Relaxed structures from a DFT study of a vacancy of Si next to interstitial H in Si2N2O (Cmc21)

They can include metastable forms and reference structures, such as a clean host or a free molecule. Learned potentials proposed many of the starting structures, and made any amorphous part.

A periodic cell (HN64O32Si63, charge -2, net moment 1 μB), relaxed in HSE06:
160
Lattice="-4.4433 -8.2584 -9.7141 4.4433 8.2584 -9.7141 13.33 2.7528 0" pbc="T T T"
N 1.96 -0.674 -17.758
N 6.404 2.078 -17.778
N 11.373 2.057 -17.75
O 8.877 1.136 -17.223
O 13.32 3.878 -17.244
Si 1.567 0.83 -17
Si 7.293 0.832 -16.983
Si 10.448 0.819 -16.989
Si 11.748 3.564 -16.99
N 6.405 3.433 -15.366
N 2.506 -2.059 -15.333
N 1.923 0.697 -15.324
N 6.897 0.687 -15.331
N 10.849 0.68 -15.323
N 2.482 3.447 -15.33
N 11.386 3.423 -15.315
O 4.416 1.611 -14.997
O 8.888 -1.123 -14.865
O 0.013 -1.158 -14.829
O 8.885 4.359 -14.803
Si 1.579 -0.816 -14.578
Si 7.315 -0.791 -14.576
Si 10.446 -0.818 -14.56
Si 2.893 1.935 -14.594
Si 11.773 1.916 -14.56
Si 7.298 4.651 -14.562
Si 10.453 4.665 -14.56
Si 5.972 1.943 -14.525
N 2.486 -3.422 -12.907
N 6.386 -3.437 -12.88
N 7.045 -0.877 -12.905
N 1.955 -0.666 -12.906
N 10.823 -0.668 -12.89
N 2.544 2.088 -12.908
N 6.155 2.095 -12.927
N 11.447 2.058 -12.885
N 6.921 4.826 -12.903
N 10.853 4.816 -12.893
N 15.241 7.571 -12.893
O -0.005 -4.36 -12.398
O 4.437 -1.601 -12.364
O 13.359 3.928 -12.361
O 8.89 6.642 -12.38
O 8.935 1.313 -12.346
O 4.413 4.087 -12.277
Si 1.568 -4.673 -12.157
Si 5.976 3.526 -12.168
Si 7.308 6.311 -12.15
Si -1.584 -4.663 -12.142
Si 2.866 -1.915 -12.146
Si 6.004 -1.922 -12.088
Si 1.609 0.852 -12.145
Si 10.441 0.858 -12.12
Si 2.892 3.609 -12.131
Si 11.785 3.575 -12.138
Si 10.462 6.326 -12.148
H 8.188 1.082 -11.721
N -1.926 -4.821 -10.467
N 1.943 -4.825 -10.486
N 6.927 -4.834 -10.46
N 2.483 -2.075 -10.479
N 1.983 0.68 -10.473
N 10.86 0.661 -10.452
N 2.471 3.416 -10.466
N 6.38 3.445 -10.473
N 11.387 3.427 -10.468
N 6.944 6.194 -10.472
N 10.847 6.182 -10.477
N 11.368 8.937 -10.485
N 15.283 8.93 -10.467
N 6.38 -2.078 -10.428
N 7.089 0.694 -10.365
O 4.436 -3.912 -9.952
O 4.478 1.612 -9.954
O 13.325 7.128 -9.953
O -0.002 -6.66 -9.949
O 8.911 -1.257 -9.906
O 0.01 -1.125 -9.937
O 8.888 4.382 -9.94
O 4.444 7.123 -9.938
Si 6.106 1.873 -9.781
Si -1.575 -6.329 -9.714
Si 1.572 -6.332 -9.722
Si 2.864 -3.581 -9.722
Si 6.011 -3.578 -9.697
Si 1.587 -0.817 -9.715
Si 7.343 -0.785 -9.723
Si 10.451 -0.842 -9.704
Si 2.924 1.922 -9.715
Si 11.758 1.917 -9.705
Si 7.294 4.66 -9.733
Si 10.459 4.673 -9.72
Si 6.024 7.429 -9.717
Si 11.751 7.436 -9.719
Si 14.903 7.419 -9.71
Si 16.198 10.177 -9.707
N 2.48 -3.425 -8.06
N 10.854 4.825 -8.051
N 11.37 7.586 -8.054
N -1.966 -6.179 -8.045
N 6.372 -3.463 -8.02
N 1.968 -0.676 -8.043
N 6.982 -0.731 -8
N 10.845 -0.671 -8.032
N 2.511 2.073 -8.039
N 6.372 2.073 -8.039
N 11.385 2.075 -8.031
N 6.932 4.829 -8.048
N 15.27 7.571 -8.037
O -0.002 -4.368 -7.549
O 4.451 -1.624 -7.518
O 8.886 1.158 -7.496
O 4.438 3.927 -7.498
O 13.342 3.893 -7.515
O 8.892 6.639 -7.534
Si -1.573 -4.672 -7.284
Si 1.574 -4.681 -7.293
Si 2.877 -1.933 -7.283
Si 6.03 -1.937 -7.277
Si 1.591 0.829 -7.286
Si 7.299 0.82 -7.322
Si 10.452 0.831 -7.279
Si 2.872 3.582 -7.277
Si 6.015 3.569 -7.304
Si 11.764 3.584 -7.28
Si 7.318 6.328 -7.297
Si 10.468 6.332 -7.293
N 2.494 -2.079 -5.616
N 6.386 -2.086 -5.597
N 1.96 0.679 -5.612
N 6.926 0.681 -5.625
N 10.838 0.687 -5.604
N 2.483 3.436 -5.606
N 6.398 3.444 -5.619
N 11.382 3.441 -5.606
N 10.861 6.185 -5.637
O 0.003 -1.131 -5.087
O 8.876 -1.136 -5.104
O 4.441 1.625 -5.087
O 8.895 4.377 -5.083
Si 1.584 -0.834 -4.856
Si 7.301 -0.824 -4.872
Si 10.447 -0.823 -4.854
Si 2.867 1.933 -4.853
Si 6.022 1.932 -4.875
Si 11.757 1.93 -4.85
Si 7.317 4.687 -4.865
Si 10.472 4.703 -4.852
N 1.964 -0.674 -3.187
N 6.933 -0.68 -3.193
N 2.483 2.081 -3.182
N 6.395 2.078 -3.197
N 11.375 2.07 -3.178
O 8.881 1.159 -2.657
O 13.327 3.883 -2.659
Si 1.575 0.826 -2.428
Si 7.307 0.828 -2.44
Si 10.453 0.823 -2.425
Si 11.752 3.578 -2.415
N 1.949 0.684 -0.756

A periodic cell (HN64O32Si63, charge -2, net moment 1 μB), relaxed in DD-r2SCAN (31.1% exact exchange):
160
Lattice="-4.4162 -8.2106 -9.6588 4.4162 8.2106 -9.6588 13.2486 2.7369 0" pbc="T T T"
N 1.944 -0.672 -17.654
N 6.36 2.063 -17.674
N 11.309 2.042 -17.646
O 8.823 1.131 -17.126
O 13.239 3.857 -17.148
Si 1.557 0.825 -16.902
Si 7.25 0.828 -16.885
Si 10.385 0.813 -16.89
Si 11.678 3.543 -16.891
N 6.362 3.412 -15.275
N 2.496 -2.046 -15.242
N 1.907 0.695 -15.234
N 6.862 0.683 -15.24
N 10.78 0.677 -15.233
N 2.472 3.428 -15.24
N 11.322 3.404 -15.225
O 4.39 1.598 -14.915
O 8.837 -1.123 -14.788
O 0.014 -1.154 -14.746
O 8.832 4.33 -14.721
Si 1.569 -0.813 -14.494
Si 7.277 -0.789 -14.499
Si 10.384 -0.815 -14.477
Si 2.877 1.922 -14.51
Si 11.704 1.903 -14.475
Si 7.256 4.621 -14.477
Si 10.389 4.636 -14.476
Si 5.935 1.928 -14.438
N 2.478 -3.405 -12.831
N 6.341 -3.42 -12.804
N 7.014 -0.881 -12.831
N 1.939 -0.665 -12.83
N 10.75 -0.668 -12.814
N 11.384 2.042 -12.808
N 2.536 2.074 -12.832
N 6.104 2.079 -12.848
N 6.885 4.793 -12.826
N 10.782 4.784 -12.816
N 15.142 7.524 -12.816
O -0.005 -4.333 -12.331
O 4.412 -1.588 -12.296
O 8.88 1.307 -12.298
O 13.279 3.907 -12.294
O 8.836 6.603 -12.312
O 4.387 4.068 -12.206
Si -1.573 -4.637 -12.072
Si 1.558 -4.646 -12.087
Si 2.851 -1.903 -12.076
Si 1.6 0.847 -12.074
Si 10.375 0.852 -12.054
Si 5.938 3.506 -12.095
Si 2.876 3.589 -12.06
Si 11.715 3.554 -12.068
Si 7.265 6.272 -12.079
Si 10.398 6.288 -12.077
Si 5.966 -1.915 -12.015
H 8.128 1.088 -11.691
N -1.908 -4.791 -10.405
N 1.925 -4.796 -10.423
N 6.89 -4.806 -10.397
N 2.474 -2.062 -10.416
N 6.336 -2.067 -10.365
N 1.964 0.677 -10.41
N 10.781 0.66 -10.392
N 2.46 3.397 -10.403
N 6.337 3.426 -10.409
N 11.323 3.408 -10.406
N 10.776 6.147 -10.414
N 6.907 6.159 -10.408
N 11.303 8.887 -10.422
N 15.185 8.879 -10.405
N 7.043 0.687 -10.301
O -0.002 -6.624 -9.894
O 4.409 -3.894 -9.897
O 8.855 -1.256 -9.851
O 0.008 -1.125 -9.883
O 4.45 1.601 -9.898
O 8.834 4.352 -9.885
O 4.418 7.077 -9.884
O 13.243 7.084 -9.898
Si -1.565 -6.293 -9.657
Si 1.561 -6.297 -9.666
Si 2.848 -3.562 -9.665
Si 1.575 -0.815 -9.659
Si 7.299 -0.784 -9.666
Si 2.905 1.909 -9.658
Si 6.067 1.86 -9.726
Si 7.251 4.631 -9.675
Si 10.395 4.644 -9.662
Si 5.988 7.384 -9.66
Si 11.679 7.391 -9.662
Si 14.811 7.374 -9.653
Si 5.974 -3.562 -9.639
Si 10.385 -0.838 -9.649
Si 11.685 1.904 -9.649
Si 16.101 10.115 -9.65
N -1.949 -6.145 -7.996
N 2.47 -3.409 -8.011
N 6.328 -3.447 -7.971
N 1.95 -0.677 -7.995
N 6.946 -0.731 -7.951
N 10.774 -0.669 -7.985
N 2.5 2.057 -7.989
N 6.327 2.057 -7.989
N 11.319 2.06 -7.983
N 6.895 4.798 -7.999
N 10.783 4.795 -8.002
N 11.306 7.54 -8.004
N 15.171 7.524 -7.987
O -0.002 -4.342 -7.507
O 4.424 -1.614 -7.477
O 8.832 1.152 -7.454
O 4.411 3.906 -7.458
O 13.261 3.871 -7.473
O 8.839 6.602 -7.493
Si 7.255 0.814 -7.279
Si 5.977 3.548 -7.262
Si 7.275 6.291 -7.253
Si 1.564 -4.655 -7.249
Si -1.562 -4.645 -7.241
Si 2.861 -1.923 -7.24
Si 5.993 -1.926 -7.235
Si 1.58 0.823 -7.243
Si 10.387 0.826 -7.236
Si 2.856 3.561 -7.235
Si 11.693 3.562 -7.237
Si 10.404 6.295 -7.25
N 2.484 -2.067 -5.581
N 6.342 -2.074 -5.562
N 1.943 0.675 -5.577
N 6.889 0.678 -5.589
N 10.767 0.683 -5.57
N 2.475 3.417 -5.571
N 6.354 3.425 -5.584
N 11.318 3.421 -5.57
N 10.79 6.149 -5.601
O 0.003 -1.129 -5.06
O 8.823 -1.134 -5.077
O 4.415 1.611 -5.059
O 8.841 4.349 -5.058
Si 1.574 -0.832 -4.827
Si 7.258 -0.821 -4.843
Si 10.383 -0.821 -4.825
Si 2.851 1.919 -4.824
Si 5.985 1.919 -4.846
Si 11.686 1.917 -4.821
Si 7.273 4.658 -4.837
Si 10.407 4.673 -4.821
N 1.947 -0.674 -3.165
N 6.897 -0.679 -3.171
N 2.473 2.066 -3.161
N 6.351 2.064 -3.176
N 11.312 2.054 -3.156
O 8.827 1.153 -2.642
O 13.245 3.861 -2.647
Si 1.565 0.82 -2.413
Si 7.263 0.823 -2.424
Si 10.389 0.817 -2.409
Si 11.681 3.556 -2.4
N 1.932 0.681 -0.749

A periodic cell (HN64O32Si63, charge -2, net moment 1 μB), relaxed in r2SCAN:
160
Lattice="-4.4423 -8.2515 -9.7119 4.4423 8.2515 -9.7119 13.327 2.7505 0" pbc="T T T"
N 6.392 2.07 -17.767
N 1.948 -0.679 -17.748
N 11.384 2.051 -17.74
O 13.318 3.894 -17.252
O 8.876 1.154 -17.231
Si 1.564 0.83 -16.994
Si 7.297 0.831 -16.976
Si 10.445 0.819 -16.983
Si 11.748 3.563 -16.985
N 6.389 3.431 -15.354
N 2.518 -2.056 -15.323
N 1.91 0.699 -15.315
N 6.911 0.69 -15.321
N 10.835 0.682 -15.314
N 2.495 3.447 -15.32
N 11.397 3.423 -15.307
O 4.415 1.586 -15.004
O 8.884 -1.14 -14.87
O 0.013 -1.178 -14.836
O 8.884 4.334 -14.813
Si 1.576 -0.82 -14.573
Si 7.315 -0.789 -14.555
Si 10.439 -0.82 -14.554
Si 2.895 1.928 -14.588
Si 11.774 1.911 -14.554
Si 7.3 4.642 -14.557
Si 10.449 4.657 -14.555
Si 5.968 1.931 -14.521
N 2.497 -3.425 -12.898
N 6.372 -3.436 -12.87
N 7.053 -0.862 -12.887
N 1.943 -0.671 -12.897
N 10.806 -0.671 -12.881
N 2.556 2.082 -12.9
N 6.132 2.084 -12.918
N 11.455 2.051 -12.876
N 6.934 4.813 -12.895
N 10.838 4.806 -12.885
N 15.227 7.561 -12.884
O -0.006 -4.338 -12.406
O 4.437 -1.584 -12.371
O 8.929 1.335 -12.362
O 13.356 3.942 -12.369
O 8.888 6.653 -12.387
O 4.415 4.1 -12.284
Si 1.564 -4.668 -12.151
Si 5.973 3.524 -12.161
Si -1.581 -4.657 -12.137
Si 2.87 -1.913 -12.141
Si 6.007 -1.906 -12.087
Si 1.607 0.852 -12.14
Si 10.432 0.86 -12.118
Si 2.896 3.607 -12.127
Si 11.785 3.573 -12.133
Si 7.309 6.305 -12.145
Si 10.457 6.321 -12.142
H 8.178 1.089 -11.744
N -1.912 -4.814 -10.459
N 1.93 -4.818 -10.477
N 6.938 -4.826 -10.451
N 2.495 -2.072 -10.47
N 1.968 0.682 -10.465
N 2.485 3.417 -10.458
N 6.369 3.441 -10.465
N 11.397 3.427 -10.46
N 6.953 6.189 -10.464
N 10.833 6.179 -10.469
N 11.379 8.933 -10.476
N 15.267 8.926 -10.459
N 6.365 -2.072 -10.421
N 7.098 0.693 -10.361
N 10.84 0.665 -10.445
O -0.002 -6.675 -9.956
O 4.435 -3.93 -9.96
O 4.477 1.588 -9.963
O 13.323 7.101 -9.962
O 8.909 -1.277 -9.914
O 0.009 -1.147 -9.946
O 8.887 4.356 -9.948
O 4.444 7.096 -9.948
Si 6.1 1.866 -9.778
Si -1.571 -6.327 -9.709
Si 1.569 -6.331 -9.717
Si 2.867 -3.582 -9.718
Si 6.007 -3.577 -9.694
Si 1.583 -0.821 -9.711
Si 7.344 -0.793 -9.721
Si 10.446 -0.844 -9.7
Si 2.925 1.916 -9.71
Si 11.757 1.912 -9.701
Si 7.296 4.651 -9.728
Si 10.455 4.666 -9.713
Si 6.021 7.418 -9.713
Si 11.751 7.426 -9.714
Si 14.898 7.409 -9.706
Si 16.197 10.166 -9.703
N 2.493 -3.428 -8.051
N -1.953 -6.178 -8.038
N 6.359 -3.464 -8.014
N 1.955 -0.682 -8.036
N 6.994 -0.734 -7.994
N 10.831 -0.675 -8.025
N 2.524 2.065 -8.031
N 6.36 2.064 -8.033
N 11.395 2.069 -8.023
N 6.944 4.818 -8.041
N 10.839 4.818 -8.041
N 11.381 7.575 -8.046
N 15.256 7.56 -8.029
O -0.002 -4.348 -7.557
O 4.451 -1.603 -7.526
O 8.885 1.175 -7.503
O 4.438 3.939 -7.508
O 13.339 3.908 -7.524
O 8.891 6.651 -7.543
Si -1.569 -4.667 -7.28
Si 1.572 -4.677 -7.288
Si 2.88 -1.93 -7.28
Si 6.027 -1.933 -7.274
Si 1.588 0.829 -7.282
Si 7.301 0.819 -7.316
Si 10.448 0.832 -7.275
Si 2.875 3.58 -7.273
Si 6.012 3.566 -7.301
Si 11.764 3.583 -7.276
Si 7.32 6.323 -7.292
Si 10.465 6.33 -7.285
N 2.507 -2.075 -5.609
N 6.373 -2.082 -5.591
N 1.947 0.68 -5.605
N 6.937 0.682 -5.617
N 10.824 0.689 -5.597
N 2.494 3.436 -5.599
N 6.386 3.443 -5.612
N 11.393 3.442 -5.598
N 10.845 6.186 -5.625
O 0.003 -1.152 -5.096
O 8.876 -1.157 -5.113
O 4.44 1.603 -5.097
O 8.894 4.351 -5.092
Si 1.581 -0.838 -4.853
Si 7.303 -0.828 -4.867
Si 10.444 -0.826 -4.851
Si 6.018 1.926 -4.871
Si 7.318 4.679 -4.862
Si 2.868 1.928 -4.85
Si 11.757 1.926 -4.847
Si 10.468 4.698 -4.847
N 1.951 -0.68 -3.18
N 6.945 -0.685 -3.185
N 2.495 2.074 -3.176
N 6.38 2.071 -3.19
N 11.384 2.065 -3.171
O 8.879 1.175 -2.667
O 13.325 3.898 -2.67
Si 1.573 0.826 -2.425
Si 7.308 0.829 -2.436
Si 10.449 0.824 -2.422
Si 11.752 3.578 -2.412
N 1.938 0.685 -0.751
